Relaxed structures: Fm-3m K2Te(110) on R-3m RbErS2(10-14)

3 cells of K2Te(110) on 4 of RbErS2(10-14), with [001] along [1-210]; the film is strained by +3.2% and −1.6% in the plane and −0.6% along its normal. The learned potential PET-MAD placed the film on the substrate, for up to three pairs of terminations. DFT then relaxed up to 6 Å on each side of the interface, with the rest of the substrate held and the rest of the film rigid, and the same atoms of each slab alone.

The interface (28 Er, 42 K, 28 Rb, 56 S and 21 Te atoms), relaxed in r2SCAN+rVV10:
175
Lattice="7.9986 0 0 0 17.8001 0 0 0 51.84" pbc="T T F"
Rb 0.006 6.866 6.726
Rb 4.005 6.866 6.726
Rb 0.006 15.766 6.726
Rb 4.005 15.766 6.726
S 2.002 0.622 6.774
S 6.001 0.622 6.774
S 2.002 9.522 6.774
S 6.001 9.522 6.774
Er 0 2.354 7.218
Er 3.999 2.354 7.218
S 2.001 4.267 7.204
S 6 4.267 7.204
Er 0 11.254 7.218
Er 3.999 11.254 7.218
S 2.001 13.167 7.204
S 6 13.167 7.204
S 0.001 2.446 9.863
S 4 2.446 9.863
S 0.001 11.346 9.863
S 4 11.346 9.863
Er 1.999 4.362 9.968
Er 5.998 4.362 9.968
Rb 2.002 8.732 9.957
Rb 6.001 8.732 9.957
Er 1.999 13.262 9.968
Er 5.998 13.262 9.968
Rb 2.002 17.632 9.957
Rb 6.001 17.632 9.957
S 0 6.201 10.179
S 3.999 6.201 10.179
S 0 15.101 10.179
S 3.999 15.101 10.179
S 2 4.314 12.755
S 5.999 4.314 12.755
S 2 13.214 12.755
S 5.999 13.214 12.755
Rb 0 1.712 12.984
Rb 3.999 1.712 12.984
Er 0 6.162 12.984
Er 3.999 6.162 12.984
Rb 0 10.612 12.984
Rb 3.999 10.612 12.984
Er 0 15.062 12.984
Er 3.999 15.062 12.984
S 2 8.009 13.213
S 5.999 8.009 13.213
S 2 16.91 13.213
S 5.999 16.91 13.213
S 0 6.111 15.716
S 3.999 6.111 15.716
S 0 15.011 15.716
S 3.999 15.011 15.716
Rb 2 3.509 15.945
Rb 5.999 3.509 15.945
Er 2 7.959 15.945
Er 5.999 7.959 15.945
Rb 2 12.409 15.945
Rb 5.999 12.409 15.945
Er 2 16.859 15.945
Er 5.999 16.859 15.945
S 0 0.906 16.174
S 3.999 0.906 16.174
S 0 9.807 16.174
S 3.999 9.807 16.174
S 2 7.908 18.677
S 5.999 7.908 18.677
S 2 16.808 18.677
S 5.999 16.808 18.677
Er 0 0.856 18.906
Er 3.999 0.856 18.906
Rb 0 5.306 18.906
Rb 3.999 5.306 18.906
Er 0 9.756 18.906
Er 3.999 9.756 18.906
Rb 0 14.206 18.906
Rb 3.999 14.206 18.906
S 2 2.704 19.135
S 5.999 2.704 19.135
S 2 11.604 19.135
S 5.999 11.604 19.135
S 0.001 9.703 21.614
S 4 9.708 21.631
S 0.001 0.836 21.71
S 4 0.834 21.691
Er 2.011 11.538 21.822
Er 5.989 11.538 21.822
Er 2.025 2.665 21.938
Er 5.975 2.665 21.939
Rb 2.027 7.141 21.867
Rb 5.973 7.142 21.869
S 0 13.44 21.924
Rb 2.028 16.04 21.926
Rb 5.972 16.041 21.928
S 0 4.528 22.023
S 4 13.395 22.079
S 4 4.518 22.189
S 1.923 11.529 24.485
S 6.077 11.529 24.485
Er 0.001 13.401 24.495
Er 0.001 4.675 24.605
S 1.965 2.775 24.756
S 6.035 2.775 24.757
Rb 0.001 9.066 24.833
Er 4 13.249 24.76
Rb 4.001 9.117 24.904
Er 4 4.701 24.983
Rb 4.001 17.777 25.022
Rb 0.005 0.004 25.07
S 1.939 6.455 25.06
S 6.061 6.454 25.063
S 1.995 15.054 25.116
S 6.007 15.053 25.12
Te 3.995 11.361 27.914
K 2.088 7.891 28.001
K 5.899 7.891 28.003
K 2.035 2.306 28.071
K 5.95 2.303 28.074
Te 3.995 5.037 28.183
K 2.119 14.431 28.183
K 5.864 14.43 28.187
Te 3.99 17.35 28.48
Te 7.995 8.19 30.801
K 1.982 11.213 30.808
K 6.01 11.213 30.806
Te 7.994 2.337 30.929
Te 7.994 14.17 30.944
K 1.956 5.209 30.989
K 6.035 5.21 30.986
K 1.897 17.183 31.088
K 6.09 17.183 31.084
K 2.02 2.296 33.793
K 5.973 2.294 33.793
Te 3.996 5.262 33.794
K 2.02 8.229 33.793
K 5.973 8.227 33.793
Te 3.996 11.195 33.794
K 2.02 14.163 33.793
K 5.973 14.161 33.793
Te 3.996 17.128 33.794
Te 7.996 2.295 36.652
K 1.973 5.261 36.652
K 6.019 5.263 36.651
Te 7.996 8.228 36.652
K 1.973 11.194 36.652
K 6.019 11.196 36.651
Te 7.996 14.162 36.652
K 1.973 17.127 36.652
K 6.019 17.129 36.651
K 2.02 2.296 39.509
K 5.973 2.294 39.51
Te 3.996 5.262 39.51
K 2.02 8.229 39.509
K 5.973 8.227 39.51
Te 3.996 11.195 39.51
K 2.02 14.163 39.509
K 5.973 14.161 39.51
Te 3.996 17.128 39.51
K 1.956 5.264 42.315
K 6.033 5.266 42.321
K 1.956 11.197 42.315
K 6.033 11.199 42.321
K 1.956 17.13 42.315
K 6.033 17.133 42.321
Te 7.989 2.3 42.407
Te 7.989 8.233 42.407
Te 7.989 14.166 42.407
K 2.167 2.307 45.117
K 5.8 2.3 45.11
Te 3.986 5.269 45.079
K 2.167 8.24 45.117
K 5.8 8.233 45.11
Te 3.986 11.203 45.079
K 2.167 14.173 45.117
K 5.8 14.166 45.11
Te 3.986 17.136 45.079

The strained slab of Fm-3m K2Te(110) alone (42 K and 21 Te atoms), relaxed in r2SCAN+rVV10:
63
Lattice="7.9986 0 0 0 17.8001 0 0 0 30.24" pbc="T T F"
K 2.169 2.307 6.652
K 5.806 2.299 6.668
Te 3.991 5.27 6.701
K 2.17 8.242 6.657
K 5.81 8.235 6.664
Te 3.992 11.202 6.697
K 2.172 14.171 6.655
K 5.806 14.165 6.664
Te 3.991 17.137 6.703
Te 7.996 2.3 9.367
Te 7.996 8.235 9.37
Te 7.996 14.162 9.369
K 1.96 5.264 9.459
K 6.041 5.268 9.453
K 1.961 11.195 9.462
K 6.042 11.197 9.456
K 1.953 17.129 9.461
K 6.048 17.13 9.455
K 2.028 2.291 12.264
K 5.98 2.289 12.265
Te 4.004 5.257 12.265
K 2.028 8.225 12.264
K 5.98 8.223 12.265
Te 4.004 11.191 12.265
K 2.028 14.158 12.264
K 5.98 14.156 12.265
Te 4.004 17.124 12.265
Te 0.005 2.291 15.123
K 1.981 5.256 15.123
K 6.027 5.258 15.122
Te 0.005 8.224 15.123
K 1.981 11.19 15.123
K 6.027 11.191 15.122
Te 0.005 14.157 15.123
K 1.981 17.123 15.123
K 6.027 17.125 15.122
K 2.028 2.291 17.98
K 5.98 2.289 17.981
Te 4.004 5.257 17.981
K 2.028 8.225 17.98
K 5.98 8.223 17.981
Te 4.004 11.191 17.981
K 2.028 14.158 17.98
K 5.98 14.156 17.981
Te 4.004 17.124 17.981
K 1.964 5.259 20.787
K 6.04 5.261 20.792
K 1.964 11.193 20.787
K 6.04 11.195 20.792
K 1.964 17.126 20.787
K 6.04 17.128 20.792
Te 7.996 2.295 20.878
Te 7.996 8.229 20.878
Te 7.996 14.162 20.878
K 2.175 2.302 23.588
K 5.808 2.295 23.581
Te 3.994 5.265 23.55
K 2.175 8.236 23.588
K 5.808 8.229 23.581
Te 3.994 11.198 23.55
K 2.175 14.169 23.588
K 5.808 14.162 23.581
Te 3.994 17.132 23.55
